Relaxed structures: amorphous SiO2/HfO2 with an oxide layer of 75% Ho and 25% Ga

Each slab has the added oxide between SiO2 below and HfO2 above. Learned potentials melted, quenched and relaxed it. DFT then relaxed only its middle, for up to 12 steps.

A slab (Ga2Hf24Ho6O108Si24), relaxed in r2SCAN:
164
Lattice="10.5 0 0 0 10.5 0 0 0 29" pbc="T T F"
O 5.676 0.878 5.12
O 5.989 3.707 5.252
O 4.788 8.552 5.336
O 7.83 5.786 5.527
O 5.156 6.067 5.882
Si 5.198 10.013 5.939
Si 5.959 2.256 6.002
Si 6.423 5.077 6.028
O -0.001 6.681 5.975
O 2.629 6.923 6.014
Si 4.192 7.309 6.242
O 2.158 2.069 6.396
O 1.403 4.589 6.391
Si 8.938 6.659 6.382
O 8.448 8.192 6.375
O 8.978 0.225 6.61
O 7.445 2.252 6.625
O 3.774 10.405 6.608
Si 1.363 6.176 6.715
O 10.113 2.678 6.918
O 6.44 9.789 6.96
O 4.737 2.256 7.102
Si 1.163 3.161 7.078
Si 3.377 1.341 7.192
Si 8.837 1.728 7.223
Si 8.029 9.513 7.168
O 6.666 4.734 7.622
O 4.245 7.67 7.839
O 8.926 6.031 7.893
O 1.363 6.406 8.342
O 6.693 7.176 8.463
O 1.645 3.34 8.633
Si 7.486 5.762 8.576
O 2.813 1.052 8.689
O 8.643 1.626 8.83
O 8.263 9.516 8.778
Si 5.213 7.354 9.08
O 0.332 0.563 9.198
Si 1.279 5.079 9.446
Si 9.209 0.216 9.457
Si 1.571 1.584 9.546
O 5.153 8.748 9.903
O 4.812 6.173 10.086
O 7.699 5.575 10.165
O 0.017 4.64 10.254
O 2.562 5.138 10.393
O 1.679 2.09 11.002
O 9.037 10.297 10.974
O 6.356 0.175 11.171
Si 3.694 5.892 11.245
Si 5.881 9.102 11.296
O 6.994 7.888 11.502
Si 7.796 6.431 11.576
O 3.158 7.165 12.038
Ho 0.32 3.406 12.116
O 4.467 4.868 12.295
O 9.215 6.646 12.258
Si 6.513 1.217 12.438
O 7.398 2.595 12.444
O 2.126 9.5 12.448
Si 9.167 0.026 12.546
O 4.831 9.114 12.524
O 7.065 5.378 12.637
O 10.296 1.186 12.708
O 5.058 1.671 12.942
Si 3.338 8.548 12.963
O 2.05 4.002 13.072
O 7.69 0.239 13.236
Si 5.633 5.441 13.365
Ga 1.196 0.122 13.471
O 9.786 9.381 13.495
Hf 3.635 2.996 13.567
O 9.629 3.368 14.038
O 5.367 6.838 13.96
O 2.364 1.495 14.053
Ga 7.639 3.196 14.181
Ho 9.343 7.356 14.298
O 5.525 4.175 14.451
O 3.336 8.456 14.556
O 0.598 0.318 15.296
O 7.302 1.699 15.274
O 7.731 8.473 15.278
O 10.399 5.555 15.354
Si 9.682 4.124 15.491
Ho 5.342 8.414 15.486
Ho 8.601 10.359 15.541
O 3.332 3.236 15.581
O 0.518 8.071 15.555
O 5.114 0.181 15.693
O 8.076 4.289 15.697
Hf 1.732 1.97 15.927
Si 6.113 1.229 16.318
Hf 4.854 4.472 16.48
O 0.08 3.151 16.559
O 5.346 6.41 16.582
Hf 1.033 9.434 16.823
Ho 1.165 6.392 16.911
O 5.636 2.613 17.073
O 2.321 0.742 17.337
O 7.055 0.4 17.389
O 2.608 8.248 17.415
O 9.828 10.345 17.421
O 3.037 4.997 17.451
O 5.84 8.613 17.917
O 6.126 4.702 18.137
O 10.45 7.942 18.084
O 10.102 5.247 18.216
Hf 6.072 6.72 18.481
O 8.523 1.831 19.027
Hf 9.965 3.375 19.031
Hf 6.3 10.135 19.11
Hf 6.4 3.07 19.199
Hf 9.745 0.285 19.324
O 5.251 1.377 19.296
O 0.675 1.728 19.297
O 7.883 6.917 19.255
Hf 2.884 8.214 19.331
Hf 2.955 5.075 19.438
Ho 2.91 1.073 19.483
O 1.619 6.65 19.481
O 4.3 6.705 19.476
Hf 9.784 6.751 19.458
O 1.377 9.626 19.794
O 4.525 3.831 19.918
O 8.179 4.042 19.918
O 1.248 4.064 19.923
O 4.366 9.553 19.885
O 8.124 9.625 19.9
O 2.887 0.262 21.529
O 6.387 0.266 21.529
O 9.88 0.267 21.53
O 2.888 5.512 21.528
O 6.386 5.515 21.528
O 9.879 5.516 21.529
O 2.892 2.986 21.72
O 6.392 2.989 21.726
O 9.891 2.99 21.726
O 2.893 8.237 21.721
O 6.393 8.239 21.726
O 9.89 8.241 21.726
Hf 1.142 4.103 22.012
Hf 4.642 4.104 22.012
Hf 8.14 4.106 22.015
Hf 1.142 9.353 22.013
Hf 4.643 9.353 22.014
Hf 8.14 9.356 22.017
Hf 2.892 1.517 23.112
Hf 6.392 1.518 23.115
Hf 9.891 1.52 23.115
Hf 2.892 6.766 23.111
Hf 6.392 6.766 23.114
Hf 9.891 6.769 23.114
O 1.138 0.224 23.482
O 4.642 0.223 23.485
O 8.137 0.227 23.49
O 1.144 2.665 23.539
O 4.64 2.665 23.54
O 8.143 2.668 23.541
O 1.138 5.474 23.48
O 4.641 5.473 23.484
O 8.137 5.476 23.487
O 1.144 7.914 23.538
O 4.641 7.914 23.54
O 8.143 7.918 23.541

A slab (Ga2Hf24Ho6O108Si24), relaxed in r2SCAN:
164
Lattice="10.5 0 0 0 10.5 0 0 0 29" pbc="T T F"
O 8.543 4.627 5.227
O 10.306 6.548 5.249
O 1.223 1.496 5.258
O 0.797 4.043 5.251
O 3.434 2.932 5.543
O 5.775 4.204 5.488
O 0.224 9.252 5.587
Si 10.056 5 5.731
Si 1.808 2.898 5.867
Si 1.114 0.074 6.04
Si 7.151 4.893 6.051
O 6.842 6.506 6.083
O 2.092 7.518 6.079
Si 0.482 7.724 6.131
O 2.669 10.062 6.093
Si 4.738 3.371 6.445
O 4.549 8.046 6.389
Si 3.081 8.616 6.727
Si 5.918 7.465 7.02
O 5.706 2.26 7.216
O 0.391 0.531 7.408
O 10.038 4.964 7.363
O 1.788 3.089 7.505
O 7.397 4.171 7.498
O 6.677 8.809 7.502
O 8.363 1.619 7.593
O 4.088 4.281 7.642
O 0.072 7.45 7.707
Si 7.131 2.637 7.982
Si 9.507 0.617 8.215
O 5.611 6.534 8.312
O 2.691 8.867 8.292
O 8.942 9.605 8.32
Si 2.647 4.184 8.377
O 1.87 5.605 8.367
Si 0.286 5.98 8.387
Si 7.537 9.067 8.848
O 7.144 2.651 9.588
O 4.702 9.69 9.604
O 9.819 1.103 9.719
Si 3.143 9.408 9.715
O 7.039 10.342 9.709
Si 5.91 5.781 9.764
O 7.913 7.85 9.808
O 2.428 3.741 9.947
O 7.518 5.381 9.864
O 10.11 6.068 9.871
O 5.21 4.306 10.041
O 2.457 0.326 10.163
Si 8.573 6.473 10.36
Si 5.687 0.04 10.578
Si 5.96 2.979 10.639
O 5.123 1.578 10.65
O 2.848 8.315 10.886
O 5.555 6.748 10.97
Si 10.001 1.442 11.259
O 0.121 2.972 11.25
Si 1.661 3.514 11.355
Si 2.222 0.723 11.721
O 8.703 6.734 11.929
O 0.642 0.513 11.966
O 5.859 9.85 11.99
O 2.519 2.295 12.106
O 6.476 3.249 12.137
O 8.717 1.157 12.189
Ho 6.465 7.896 12.447
O 1.658 4.684 12.476
Si 2.911 8.611 12.495
O 3.057 10.24 12.679
Ho 0.285 6.459 12.772
O 1.494 8.158 13.098
O 4.123 7.886 13.303
Si 8.441 0.666 13.741
Si 6.366 2.952 13.736
O 7.988 9.585 13.862
O 4.843 2.474 14.117
O 7.224 1.636 14.218
Ho 2.791 3.478 14.367
O 9.425 6.542 14.384
O 6.972 4.228 14.473
O 6.65 7.157 14.562
O 9.749 0.856 14.671
O 4.073 5.076 14.764
Ga 7.78 5.73 14.955
Hf 3.559 6.856 15.016
O 1.578 6.418 15.076
O 2.67 1.215 15.22
Ga 7.095 8.825 15.283
O 5.622 9.908 15.584
Ho 0.842 0.129 15.743
Hf 4.581 1.135 15.737
Hf 10.451 6.689 16.092
O 1.666 3.67 16.195
O 8.937 5.232 16.36
O 10.329 8.648 16.482
O 4.038 7.618 16.718
O 5.074 2.7 16.809
O 7.593 8.275 16.988
O 3.957 0.276 17.616
O 0.019 0.403 17.735
Ho 5.324 9.095 17.683
O 6.958 5.307 17.943
O 0.363 5.716 17.897
O 7.241 0.04 17.976
Hf 8.991 9.479 17.98
Hf 1.761 4.049 18.058
O 3.654 4.933 18.114
Hf 8.83 4.342 18.179
Hf 5.508 3.931 18.287
O 7.531 2.885 18.581
O 10.383 3.116 18.684
O 2.248 2.324 18.971
O 9.233 7.963 19.246
O 2.066 7.686 19.345
O 5.222 7.696 19.319
Hf 3.687 0.991 19.472
Hf 6.997 1.205 19.535
Hf 0.393 1.302 19.48
Hf 3.681 6.459 19.51
Ho 7.146 6.757 19.505
O 5.211 2.376 19.563
Hf 0.397 6.766 19.651
O 8.995 0.272 19.89
O 8.983 5.329 19.925
O 1.913 0.044 20.037
O 1.84 5.193 20.03
O 5.423 10.374 19.983
O 5.398 5.189 20.057
O 3.68 1.154 21.646
O 7.186 1.155 21.646
O 0.174 1.158 21.651
O 0.184 6.41 21.66
O 3.69 6.409 21.652
O 7.184 6.407 21.655
O 0.181 3.884 21.849
O 3.684 3.881 21.837
O 7.184 3.88 21.846
O 3.68 9.129 21.845
O 7.184 9.127 21.848
O 0.179 9.129 21.852
Hf 1.935 5 22.136
Hf 5.434 4.998 22.134
Hf 8.932 4.999 22.142
Hf 1.93 10.246 22.135
Hf 5.433 10.243 22.129
Hf 8.93 10.247 22.136
Hf 0.18 2.411 23.236
Hf 3.682 2.412 23.228
Hf 7.181 2.407 23.232
Hf 0.181 7.663 23.245
Hf 3.683 7.66 23.238
Hf 7.182 7.66 23.242
O 1.93 1.119 23.602
O 5.433 1.115 23.598
O 8.928 1.116 23.609
O 1.94 6.368 23.61
O 5.433 6.365 23.611
O 8.931 6.367 23.617
O 1.935 3.56 23.658
O 5.429 3.557 23.659
O 8.93 3.558 23.666
O 1.931 8.811 23.666
O 5.431 8.809 23.662
O 8.93 8.81 23.67

A slab (Ga2Hf24Ho6O108Si24), relaxed in r2SCAN:
164
Lattice="10.5 0 0 0 10.5 0 0 0 29" pbc="T T F"
O 5.078 5.465 5.21
O 4.267 8.167 5.156
O 4.216 2.88 5.285
O 3.462 0.288 5.399
O 9.48 2.924 5.596
O 6.843 3.628 5.649
O 1.594 2.156 5.678
Si 5.203 6.975 5.835
O 1.657 8.867 5.795
Si 5.261 3.991 5.91
O 6.788 7.422 5.938
Si 3.259 9.254 5.907
O 10.28 0.239 6.032
Si 3.172 1.799 5.955
O 8.656 5.58 6.119
Si 0.085 1.847 6.228
Si 8.335 3.964 6.223
O 9.494 8.159 6.168
Si 0.212 9.227 6.519
Si 8.275 7.118 6.599
O 4.516 6.729 7.275
O 4.916 3.97 7.522
O 3.715 9.208 7.477
O 3.427 1.845 7.566
O 0.013 2.103 7.829
O 8.313 3.641 7.804
O 0.502 9.185 8.137
O 8.092 7.309 8.22
Si 3.869 7.798 8.275
Si 4.4 2.756 8.495
Si 9.313 2.744 8.697
O 2.362 7.375 8.703
O 5.733 1.923 8.89
Si 1.009 8.096 9.182
O 8.298 1.66 9.36
O 10.345 7.048 9.539
Si 8.733 6.93 9.642
O 4.573 8.159 9.719
O 3.655 3.316 9.783
Si 6.874 2.015 10.039
O 10.131 3.341 9.982
O 8.401 5.421 10.052
O 1.338 9.019 10.452
O 6.725 3.563 10.552
O 8.019 7.861 10.75
O 6.782 0.97 11.297
Si 7.651 4.66 11.271
Si 4.516 8.663 11.257
Si 3.626 3.257 11.412
O 4.511 10.258 11.536
Si 10.191 3.494 11.602
O 2.401 2.206 11.713
O 0.638 4.788 11.911
O 4.847 2.39 12.026
O 3.681 4.709 12.017
Si 1.61 8.723 11.982
Si 7.249 7.462 12.132
O 5.677 7.935 12.085
Si 5.454 0.931 12.243
O 8.705 3.827 12.153
O 6.973 5.823 12.182
O 3.18 8.206 12.151
O 0.036 2.092 12.414
O 0.736 7.506 12.559
O 1.554 10.218 12.657
Si 1.48 1.424 12.763
Si 0.689 5.919 13.105
O 7.993 8.134 13.336
Ho 4.124 5.942 13.686
O 5.465 0.621 13.824
O 1.996 5.694 14.056
O 9.971 5.731 14.108
O 1.941 1.515 14.303
Ho 3.418 9.948 14.427
O 4.462 8.003 14.881
O 4.957 4.739 15.117
Ho 8.498 8.324 15.343
O 1.583 9.554 15.57
O 6.728 6.825 15.828
O 6.606 9.395 15.833
Ho 0.599 5.157 15.864
Ho 0.564 1.085 16.038
Ho 6.19 1.089 16.005
Si 5.658 8.076 15.991
O 10.131 3.118 16.076
O 4.208 0.078 16.249
O 9.344 10.227 16.197
O 7.199 3.236 16.336
Ga 6.311 4.928 16.291
O 9.944 7.007 16.399
Ga 1.143 8.155 16.609
O 2.176 6.654 16.664
O 5.071 8.023 17.531
Hf 8.813 3.188 17.618
O 7.627 1.191 17.863
O 5 4.908 17.906
O 7.644 5.214 17.887
O 2.397 1.511 17.974
O 5.07 1.682 17.967
O 10.143 4.876 18.021
O 10.163 1.474 18.077
O 2.442 4.703 18.125
O 7.907 8.406 18.097
O 0.021 8.649 18.064
O 2.633 8.63 18.141
Hf 3.58 6.586 18.191
Hf 3.733 10.367 18.182
Hf 9.157 6.698 18.338
Hf 9.079 10.208 18.337
Hf 3.813 3.219 18.513
O 5.315 10.087 19.408
Hf 6.487 1.5 19.546
Hf 6.442 8.369 19.532
Hf 1.043 4.863 19.625
Hf 6.428 4.992 19.57
Hf 1.06 1.517 19.65
O 7.774 3.181 19.729
O 5.274 6.724 19.7
Hf 1.259 8.575 19.677
O 0.075 6.737 19.76
O 5.254 3.276 19.92
O 0.004 10.243 19.912
O 0.055 3.204 19.961
O 2.587 6.706 19.957
O 7.831 6.666 20.044
O 7.78 10.249 20.03
O 2.58 10.306 20.042
O 2.592 3.124 20.097
O 1.445 1.465 21.701
O 6.695 1.462 21.701
O 1.445 4.963 21.702
O 6.693 4.965 21.702
O 1.445 8.464 21.7
O 6.695 8.46 21.7
O 3.973 1.465 21.901
O 9.225 1.461 21.9
O 3.973 4.967 21.901
O 9.223 4.959 21.901
O 3.974 8.465 21.899
O 9.224 8.462 21.898
Hf 2.862 3.215 22.185
Hf 8.112 3.21 22.186
Hf 2.862 6.716 22.186
Hf 8.113 6.711 22.185
Hf 2.862 10.214 22.185
Hf 8.113 10.213 22.185
Hf 0.201 1.46 23.288
Hf 5.448 1.463 23.288
Hf 0.199 4.959 23.288
Hf 5.447 4.964 23.289
Hf 0.198 8.46 23.287
Hf 5.45 8.463 23.287
O 1.496 3.212 23.658
O 4.302 3.216 23.713
O 6.743 3.212 23.657
O 9.555 3.209 23.713
O 1.496 6.714 23.659
O 4.305 6.717 23.712
O 6.747 6.715 23.66
O 9.556 6.711 23.71
O 1.496 10.212 23.658
O 4.304 10.213 23.712
O 6.745 10.215 23.657
O 9.555 10.21 23.712

A slab (Ga2Hf24Ho6O108Si24), relaxed in r2SCAN:
164
Lattice="10.5 0 0 0 10.5 0 0 0 29" pbc="T T F"
O 6.141 0.869 5.151
O 5.346 5.989 5.329
O 4.824 8.987 5.272
O 8.602 1.873 5.438
O 6.362 3.542 5.378
O 3.577 0.885 5.771
Si 7.016 2.098 5.778
Si 4.957 0.007 5.879
O 0.947 1.643 5.912
O 10.083 3.88 5.901
Si 5.143 7.518 5.939
O 1.465 5.712 6.005
O 9.335 6.486 5.962
Si 9.977 2.309 6.247
Si 5.979 4.816 6.308
O 6.708 7.78 6.419
Si 10.425 5.354 6.457
Si 2.174 0.802 6.592
O 1.809 9.721 6.564
Si 7.979 6.825 6.837
O 3.753 7.246 6.802
O 7.331 5.355 7.027
Si 2.366 6.455 7.156
O 6.782 2.084 7.391
O 5.356 10.391 7.477
O 5.014 4.557 7.588
O 1.222 7.476 7.701
O 9.706 1.882 7.793
Si 1.21 9.049 7.911
O 10.347 5.186 8.073
Si 6.513 0.741 8.248
O 2.41 1.189 8.188
O 8.545 7.534 8.157
O 10.334 9.829 8.187
O 2.702 5.34 8.283
O 7.905 10.429 8.266
Si 9.359 0.531 8.628
Si 4.13 4.897 8.904
O 2.053 9.433 9.294
Si 2.646 0.428 9.612
O 6.014 1.341 9.627
Si 10.285 4.864 9.64
O 4.736 6.056 9.831
Si 8.528 7.291 9.815
O 3.709 3.619 9.853
O 9.206 3.71 9.968
O 9.495 1.016 10.153
O 1.195 4.293 10.208
O 9.757 6.299 10.244
O 3.996 0.054 10.446
O 7.149 6.611 10.377
O 1.921 1.615 10.455
Si 2.33 3.204 10.633
O 8.642 8.68 10.665
Si 5.405 0.72 10.99
Si 9.206 2.414 10.955
Si 5.772 6.143 11.071
O 6.494 10.08 11.404
O 7.79 2.275 11.614
O 5.815 4.801 11.949
Si 7.891 9.426 11.924
O 5.131 1.828 12.098
O 10.336 2.642 12.079
O 5.117 7.187 12.194
O 2.436 3.171 12.255
Ga 6.425 3.073 12.394
O 8.9 10.312 12.818
Si 1.126 2.58 13.03
O 7.313 8.34 13.001
O 2.141 5.962 13.123
Ho 2.639 8.028 13.163
Si 5.78 8.108 13.437
O 4.622 9.184 13.743
O 1.122 1.165 13.786
O 6.869 3.704 14.036
O 0.802 8.82 13.959
O 0.954 3.706 14.197
Ho 5.349 5.199 14.335
Hf 10.155 10.425 14.341
Si 1.912 5.087 14.449
O 5.85 7.234 14.807
O 3.365 4.432 14.959
O 2.974 7.457 15.126
O 9.278 1.463 15.681
O 5.362 1.986 15.748
O 0.992 5.62 15.659
Ho 7.355 2.803 15.921
Ho 1.003 7.836 16.006
Ho 4.359 8.698 16.078
O 9.823 9.44 16.149
Ho 0.304 3.107 16.296
O 5.779 4.6 16.427
O 2.284 2.125 16.538
Hf 4.032 3.119 16.505
O 2.319 9.637 16.49
O 8.867 4.175 16.88
Hf 9.091 0.064 17.631
O 4.462 7.231 17.796
Hf 2.516 0.491 17.89
O 7.291 9.502 17.883
O 7.515 1.566 17.963
O 0.3 7.009 17.952
O 0.354 1.216 18.067
O 4.269 1.736 18.119
O 4.358 9.831 18.07
Hf 5.634 5.626 18.223
O 7.581 6.465 18.19
O 0.668 4.061 18.268
O 3.884 4.345 18.296
Hf 9.507 5.433 18.324
Ga 5.952 0.148 18.684
O 9.462 9.245 19.168
O 2.114 9.436 19.297
O 6.107 4.015 19.45
Hf 7.612 8.091 19.488
Hf 0.399 2.622 19.596
Hf 0.661 8.043 19.635
Hf 4.074 8.23 19.559
Hf 7.64 2.716 19.669
Hf 4.257 2.941 19.653
O 9.15 4.022 19.748
O 2.339 1.928 19.937
O 5.685 6.742 20.041
O 5.904 9.23 19.978
O 5.853 1.51 20.098
O 9.258 1.472 20.123
O 9.352 6.804 20.101
O 2.389 6.97 20.107
O 0.569 2.73 21.737
O 4.063 2.732 21.735
O 7.571 2.729 21.734
O 0.568 7.979 21.732
O 4.063 7.982 21.732
O 7.571 7.98 21.73
O 0.572 0.203 21.927
O 4.071 0.207 21.926
O 7.572 0.205 21.928
O 0.574 5.452 21.928
O 4.071 5.456 21.927
O 7.573 5.454 21.922
Hf 2.321 1.324 22.22
Hf 5.822 1.322 22.218
Hf 9.323 1.321 22.22
Hf 2.321 6.573 22.219
Hf 5.823 6.571 22.213
Hf 9.323 6.571 22.215
Hf 0.572 3.986 23.321
Hf 4.071 3.989 23.319
Hf 7.573 3.988 23.315
Hf 0.571 9.235 23.317
Hf 4.07 9.238 23.317
Hf 7.572 9.234 23.315
O 2.32 2.696 23.692
O 5.82 2.697 23.686
O 9.322 2.694 23.69
O 2.324 5.139 23.748
O 5.824 5.137 23.742
O 9.32 5.137 23.744
O 2.319 7.946 23.688
O 5.821 7.945 23.681
O 9.321 7.943 23.685
O 2.322 10.388 23.746
O 5.821 10.386 23.745
O 9.322 10.384 23.747

A slab (Ga2Hf24Ho6O108Si24), relaxed in r2SCAN:
164
Lattice="10.5 0 0 0 10.5 0 0 0 29" pbc="T T F"
O 1.266 4.502 5.217
O 0.423 7.21 5.326
O 9.204 5.132 5.394
O 2.024 1.841 5.543
O 6.231 4.824 5.582
O 1.295 9.807 5.61
O 7.524 7.031 5.651
O 6.347 9.361 5.732
Si 0.225 5.643 5.782
O 9.134 9.117 5.765
O 3.734 3.728 5.926
Si 2.143 3.384 6.046
Si 7.704 5.474 5.989
Si 0.193 8.676 6.051
O 3.873 10.435 6.134
Si 7.675 8.526 6.212
Si 2.305 0.413 6.276
Si 4.957 4.532 6.611
Si 5.14 9.681 6.807
O 4.251 5.845 7.249
O 0.579 5.734 7.375
O 7.866 5.01 7.537
O 4.654 8.32 7.546
O 1.551 3.405 7.588
O 0.396 8.59 7.642
O 5.615 3.677 7.827
O 7.579 8.41 7.838
O 2.048 0.667 7.86
O 5.914 10.472 8.009
O 7.849 2.363 8.276
Si 4.088 7.032 8.336
Si 7.139 3.821 8.357
Si 1.022 4.642 8.5
O 2.556 7.418 8.687
Si 7.001 9.549 8.832
O 10.342 1.217 8.85
O 10.067 3.843 8.945
Si 1.189 8.236 8.99
Si 9.314 2.432 9.134
Si 1.307 0.635 9.265
O 8.196 10.386 9.471
O 4.904 6.684 9.694
O 1.49 9.605 9.758
O 7.279 4.317 9.887
O 1.491 5.131 9.963
O 0.249 7.341 9.985
O 6.125 8.979 10.061
O 2.047 1.533 10.369
O 7.39 6.84 10.616
O 8.868 2.115 10.726
Si 5.906 7.537 10.709
Si 8.667 0.449 10.898
Si 7.87 5.362 10.98
Si 0.492 6.062 10.955
O 9.514 5.29 11.233
O 10.036 10.312 11.363
Si 2.781 1.418 11.818
O 7.469 0.217 11.978
O 3.952 0.363 12.011
O 5.337 7.507 12.196
O 3.044 2.966 12.294
O 7.221 4.816 12.36
O 1.16 6.38 12.368
Ho 5.043 5.236 12.909
O 1.636 1.06 13.018
Ho 8.928 3.426 13.081
Ga 0.172 10.43 13.064
Si 7.712 0.66 13.52
O 9.266 1.089 13.684
O 6.947 2.104 13.709
O 0.292 8.783 13.722
Ho 4.735 9.758 13.683
O 0.446 3.615 13.794
Ga 2.119 2.801 13.879
O 3.495 6.536 14.015
O 4.797 3.56 14.099
Hf 1.438 7.291 14.181
O 7.03 10.099 14.476
O 2.82 9.069 14.71
Si 5.68 2.449 14.778
O 8.706 4.349 14.937
O 5.806 5.806 14.935
O 4.729 1.131 15.041
Si 4.568 6.85 15.222
O 5.306 8.286 15.241
O 0.553 5.989 15.45
O 2.165 2.924 15.677
Hf 0.233 3.961 15.817
O 6.452 2.931 16.136
O 8.064 7.063 16.09
O 1.485 0.375 16.234
Hf 7.457 5.279 16.198
Si 2.151 9.408 16.152
Ho 7.109 8.882 16.319
O 9.782 2.236 16.392
O 1.095 8.209 16.363
O 3.708 6.676 16.564
Ho 3.592 1.508 17.068
Ho 7.66 1.615 17.448
O 9.268 4.879 17.45
O 1.488 4.713 17.51
Hf 0.529 6.585 17.537
O 3.166 9.607 17.452
O 8.981 10.222 17.534
O 5.893 0.311 17.599
Hf 0.217 1.118 17.709
O 5.918 5.367 17.78
O 6.054 8.1 18.104
Hf 4.47 6.768 18.35
O 1.816 2.081 18.461
O 4.145 3.068 18.516
O 2.068 7.271 18.664
O 9.646 7.526 18.656
O 9.602 2.206 18.961
O 7.217 2.87 19.028
Hf 2.25 3.918 19.153
Hf 5.735 4.071 19.309
Hf 9.081 4.096 19.344
Hf 9.212 9.255 19.309
Hf 5.595 9.683 19.261
Hf 2.462 9.098 19.376
O 0.53 10.133 19.486
O 3.92 5.293 19.739
O 3.866 0.15 19.808
O 0.438 4.94 19.811
O 4.177 8.156 19.763
O 7.468 10.246 19.831
O 7.471 5.239 19.906
O 2.207 4.025 21.459
O 5.71 4.016 21.462
O 9.207 4.02 21.459
O 2.202 9.271 21.459
O 5.708 9.267 21.464
O 9.198 9.27 21.462
O 2.205 6.547 21.645
O 9.202 6.545 21.649
O 2.207 1.295 21.66
O 5.707 1.292 21.667
O 9.205 1.296 21.663
O 5.704 6.541 21.652
Hf 0.454 0.181 21.948
Hf 0.453 5.43 21.937
Hf 3.953 5.428 21.943
Hf 7.454 5.426 21.943
Hf 3.955 0.181 21.955
Hf 7.456 0.178 21.956
Hf 2.207 2.767 23.045
Hf 5.709 2.763 23.049
Hf 9.209 2.766 23.047
Hf 2.203 8.011 23.038
Hf 5.705 8.008 23.043
Hf 9.203 8.009 23.041
O 0.456 4.056 23.41
O 3.954 4.054 23.415
O 7.459 4.053 23.417
O 0.45 9.3 23.413
O 3.95 9.299 23.417
O 7.452 9.297 23.422
O 0.458 1.615 23.476
O 3.956 1.615 23.481
O 7.458 1.613 23.484
O 0.455 6.86 23.465
O 3.951 6.859 23.469
O 7.454 6.857 23.469

A slab (Ga2Hf24Ho6O108Si24), relaxed in r2SCAN:
164
Lattice="10.5 0 0 0 10.5 0 0 0 29" pbc="T T F"
O 4.432 2.27 5.142
O 1.666 3.479 5.259
O 6.175 0.134 5.427
O 9.395 3.806 5.486
O 7.003 2.709 5.56
O 8.606 9.774 5.811
Si 5.783 1.675 5.869
Si 3.135 2.977 5.875
O 7.207 5.324 6.102
O 6.801 7.912 6.084
O 0.163 8.031 6.134
Si 0.353 3.848 6.21
Si 7.929 3.869 6.212
Si 7.053 9.508 6.253
O 0.58 0.2 6.367
O 3.737 4.37 6.44
O 2.503 6.864 6.587
Si 10.016 9.482 6.55
O 0.433 5.36 6.827
O 2.725 1.775 6.88
Si 6.63 6.561 6.989
Si 0.928 6.899 7.04
Si 3.577 5.791 7.186
O 5.041 6.431 7.277
Si 1.262 1.297 7.37
O 0.365 2.667 7.357
O 5.627 1.62 7.503
O 8.175 3.65 7.799
O 6.676 9.743 7.826
O 9.646 9.429 8.118
O 7.392 6.573 8.433
Si 6.426 0.661 8.561
O 2.892 5.455 8.617
O 0.65 7.372 8.595
O 1.536 0.612 8.799
O 7.923 1.244 8.824
Si 8.333 2.766 9.132
Si 10.318 8.563 9.323
O 9.874 2.84 9.508
O 3.811 2.921 9.674
O 5.53 0.787 9.903
Si 3.026 4.356 9.867
Si 7.899 6.882 9.954
O 9.02 8.031 10.111
Si 1.568 0.269 10.356
O 1.55 3.907 10.414
O 0.79 9.348 10.359
O 7.593 3.278 10.522
O 8.692 5.572 10.506
Si 4.303 1.621 10.619
O 3.107 0.497 10.786
Si 0.346 2.909 10.752
O 6.659 7.28 10.909
O 3.706 5.115 11.105
O 0.729 1.408 11.167
Si 8.459 4.309 11.465
O 9.886 3.548 11.933
O 2.654 7.546 12.037
O 4.722 2.197 12.069
Si 3.492 6.23 12.305
Si 6.221 7.447 12.476
O 5.036 6.408 12.79
O 5.713 8.932 12.829
O 7.815 4.668 12.884
O 8.51 0.823 13.147
O 0.511 9.493 13.142
O 9.934 6.23 13.411
Ho 3.263 3.35 13.526
O 2.662 5.451 13.473
O 7.47 7.171 13.453
Ho 6.451 1.668 13.65
Ho 1.165 7.421 13.605
O 3.735 10.333 13.643
O 1.609 2.038 13.681
Si 8.437 5.928 13.862
Ga 9.359 9.916 13.877
Ho 9.902 2.38 14.111
Si 4.997 9.504 14.204
Hf 1.898 0.135 14.342
O 4.94 2.901 14.753
O 7.84 2.662 14.924
O 6.146 10.456 14.898
O 10.48 0.572 15.242
O 8.915 8.857 15.316
O 8.278 5.483 15.382
O 4.65 8.471 15.386
O 1.536 8.735 15.421
O 10.349 3.545 15.873
O 2.632 3.904 15.867
O 2.769 0.524 16.122
Ga 4.457 3.605 16.357
Hf 7.794 3.84 16.46
Si 1.187 3.953 16.686
Hf 10.274 9.619 16.689
O 5.896 4.699 16.81
Ho 6.943 9.136 16.76
Ho 3.135 8.651 16.957
O 0.914 5.391 17.378
O 8.603 10.411 17.412
O 7.933 7.408 17.692
O 0.371 7.991 17.795
O 4.351 2.56 17.87
O 1.399 2.856 17.931
O 5.019 7.675 17.865
Hf 2.757 1.128 18.004
O 7.984 2.504 18.019
O 8.198 5.039 18.148
O 1.262 10.252 18.178
Hf 6.417 6.23 18.331
Hf 9.821 6.297 18.298
O 3.99 10.118 18.36
O 6.547 9.784 18.966
Hf 8.151 0.493 19.312
O 3.08 4.525 19.623
O 6.224 4.521 19.563
O 10.075 4.527 19.578
Hf 4.692 3.299 19.725
Hf 8.202 3.577 19.698
Hf 0.797 8.836 19.715
Hf 4.875 8.773 19.663
Hf 1.356 3.664 19.833
O 2.858 8.17 19.806
O 9.615 9.758 19.792
O 2.807 1.951 20.019
O 10.15 7.119 20.043
O 6.484 1.964 20.082
O 9.566 1.982 20.061
O 6.184 7.196 20.062
O 1.113 0.234 21.64
O 4.614 0.237 21.64
O 8.121 0.233 21.641
O 1.112 5.483 21.641
O 4.611 5.486 21.639
O 8.121 5.485 21.641
O 1.113 2.762 21.837
O 4.609 2.765 21.833
O 8.11 2.762 21.838
O 1.109 8.012 21.84
O 4.609 8.013 21.837
O 8.106 8.011 21.839
Hf 9.861 1.649 22.124
Hf 2.86 1.65 22.124
Hf 6.359 1.652 22.125
Hf 2.858 6.901 22.126
Hf 6.357 6.9 22.127
Hf 9.858 6.899 22.127
Hf 1.112 4.235 23.225
Hf 4.61 4.236 23.224
Hf 8.113 4.235 23.225
Hf 1.11 9.486 23.226
Hf 4.61 9.486 23.225
Hf 8.11 9.485 23.226
O 2.859 0.281 23.597
O 6.362 0.28 23.595
O 9.862 0.279 23.598
O 6.358 3.091 23.649
O 9.862 3.089 23.648
O 2.86 5.531 23.598
O 6.361 5.529 23.596
O 9.862 5.53 23.6
O 2.862 3.09 23.65
O 2.86 8.341 23.651
O 6.356 8.339 23.653
O 9.857 8.339 23.65
